Relaxed surfaces of PbPtTe (P213)

Miller indices refer to the conventional cell with roughly a = 6.7 Å. A slab's termination, or an adsorbate's site, needn't be the most stable one. Unless it was free, the lattice is the bulk crystal's, which may come from another functional.

A (100) slab (8 Pb, 8 Pt and 8 Te atoms), relaxed in RPBE:
24
Lattice="6.7917 0 0 0 6.7917 0 0 0 26.4188" pbc="T T F"
Pb 0.443 0.611 7.332
Te 3.971 6.111 7.302
Pt 1.695 5.097 8.269
Pt 4.833 1.594 8.525
Te 2.391 2.577 8.819
Pb 5.89 4.21 8.947
Te 6.2 0.765 10.646
Pb 2.844 6.065 10.687
Pt 1.791 1.796 11.434
Pt 5.339 5.128 11.599
Pb 4.366 2.568 12.381
Te 0.995 4.225 12.36
Pb 0.97 0.828 14.038
Te 4.391 5.963 14.059
Pt 1.944 5.06 14.819
Pt 5.187 1.6 14.985
Pb 6.239 4.123 15.731
Te 2.804 2.631 15.773
Pb 2.494 5.978 17.472
Te 5.786 0.819 17.6
Pt 1.438 1.802 17.894
Pt 5.09 5.09 18.15
Pb 3.839 2.785 19.087
Te 0.576 4.076 19.117

A (100) slab with OH added as an adsorbate (1 H, 1 O, 8 Pb, 8 Pt and 8 Te atoms), relaxed in RPBE with the first 12 atoms held:
26
Lattice="6.7917 0 0 0 6.7917 0 0 0 26.4188" pbc="T T F"
Pb 0.443 0.611 6.082
Te 3.971 6.111 6.052
Pt 1.695 5.097 7.019
Pt 4.833 1.594 7.275
Te 2.391 2.577 7.569
Pb 5.89 4.21 7.697
Te 6.2 0.765 9.396
Pb 2.844 6.065 9.437
Pt 1.791 1.796 10.184
Pt 5.339 5.128 10.349
Pb 4.366 2.568 11.131
Te 0.995 4.225 11.11
Pb 1.055 0.823 12.766
Te 4.472 5.933 12.836
Pt 2.032 5.03 13.502
Pt 5.221 1.533 13.752
Pb 6.359 4.018 14.425
Te 2.831 2.652 14.59
Pb 2.269 6.244 16.24
Te 5.756 0.645 16.32
Pt 1.206 2.197 16.639
Pt 6.606 5.066 16.985
O 3.342 5.138 18.142
H 4.303 5.326 18.067
Pb 3.145 2.926 18.655
Te 0.085 3.264 18.858

A (100) slab (8 Pb, 8 Pt and 8 Te atoms), relaxed in RPBE with the first 12 atoms held:
24
Lattice="6.7917 0 0 0 6.7917 0 0 0 26.4188" pbc="T T F"
Pb 0.443 0.611 6.082
Te 3.971 6.111 6.052
Pt 1.695 5.097 7.019
Pt 4.833 1.594 7.275
Te 2.391 2.577 7.569
Pb 5.89 4.21 7.697
Te 6.2 0.765 9.396
Pb 2.844 6.065 9.437
Pt 1.791 1.796 10.184
Pt 5.339 5.128 10.349
Pb 4.366 2.568 11.131
Te 0.995 4.225 11.11
Pb 0.981 0.843 12.781
Te 4.443 5.95 12.843
Pt 1.974 5.116 13.543
Pt 5.197 1.571 13.749
Te 2.825 2.703 14.516
Pb 6.34 4.05 14.483
Pb 2.167 6.176 16.242
Te 5.677 0.665 16.387
Pt 1.218 2.038 16.553
Pt 6.424 5.042 17.096
Pb 3.779 3.279 17.569
Te 0.887 3.5 18.792

A (100) slab with O2H added as an adsorbate (1 H, 2 O, 8 Pb, 8 Pt and 8 Te atoms), relaxed in RPBE with the first 12 atoms held:
27
Lattice="6.7917 0 0 0 6.7917 0 0 0 26.4188" pbc="T T F"
Pb 0.443 0.611 6.082
Te 3.971 6.111 6.052
Pt 1.695 5.097 7.019
Pt 4.833 1.594 7.275
Te 2.391 2.577 7.569
Pb 5.89 4.21 7.697
Te 6.2 0.765 9.396
Pb 2.844 6.065 9.437
Pt 1.791 1.796 10.184
Pt 5.339 5.128 10.349
Pb 4.366 2.568 11.131
Te 0.995 4.225 11.11
Pb 0.952 0.812 12.76
Te 4.396 5.976 12.806
Pt 1.965 5.062 13.576
Pt 5.183 1.622 13.77
Te 2.764 2.6 14.451
Pb 6.248 4.159 14.482
Pb 2.584 6.03 16.233
Te 5.931 0.856 16.329
Pt 1.557 1.882 16.737
Pt 5.241 5.172 16.944
Pb 3.991 2.857 17.792
Te 0.715 4.161 17.953
O 4.194 2.457 19.964
O 3.403 1.293 20.35
H 4.113 0.687 20.641

A (100) slab with O2H added as an adsorbate (1 H, 2 O, 8 Pb, 8 Pt and 8 Te atoms), relaxed in RPBE with the first 12 atoms held:
27
Lattice="6.7917 0 0 0 6.7917 0 0 0 26.4188" pbc="T T F"
Pb 0.443 0.611 6.082
Te 3.971 6.111 6.052
Pt 1.695 5.097 7.019
Pt 4.833 1.594 7.275
Te 2.391 2.577 7.569
Pb 5.89 4.21 7.697
Te 6.2 0.765 9.396
Pb 2.844 6.065 9.437
Pt 1.791 1.796 10.184
Pt 5.339 5.128 10.349
Pb 4.366 2.568 11.131
Te 0.995 4.225 11.11
Pb 0.963 0.805 12.78
Te 4.375 5.955 12.806
Pt 1.911 5.023 13.569
Pt 5.209 1.62 13.73
Te 2.804 2.602 14.491
Pb 6.176 4.18 14.591
Pb 2.516 5.957 16.216
Te 5.906 0.815 16.266
Pt 1.525 1.836 16.677
Pt 5.169 5.114 17.037
Pb 3.977 2.716 17.848
Te 0.698 4.057 17.964
O 4.202 5.879 18.826
O 4.049 4.859 19.877
H 3.131 5.042 20.165

A (100) slab with O2H added as an adsorbate (1 H, 2 O, 8 Pb, 8 Pt and 8 Te atoms), relaxed in RPBE with the first 12 atoms held:
27
Lattice="6.7917 0 0 0 6.7917 0 0 0 26.4188" pbc="T T F"
Pb 0.443 0.611 6.082
Te 3.971 6.111 6.052
Pt 1.695 5.097 7.019
Pt 4.833 1.594 7.275
Te 2.391 2.577 7.569
Pb 5.89 4.21 7.697
Te 6.2 0.765 9.396
Pb 2.844 6.065 9.437
Pt 1.791 1.796 10.184
Pt 5.339 5.128 10.349
Pb 4.366 2.568 11.131
Te 0.995 4.225 11.11
Pb 0.968 0.777 12.764
Te 4.384 5.979 12.791
Pt 1.973 5.027 13.606
Pt 5.167 1.616 13.743
Pb 6.234 4.13 14.419
Te 2.703 2.565 14.57
Te 6.122 0.825 16.202
Pb 2.84 5.925 16.235
Pt 5.507 5.123 16.921
Pt 1.85 1.74 16.959
Pb 4.329 2.757 17.817
Te 0.98 4.183 17.973
O 1.443 0.814 18.8
O 2.301 1.298 19.888
H 1.698 1.921 20.339
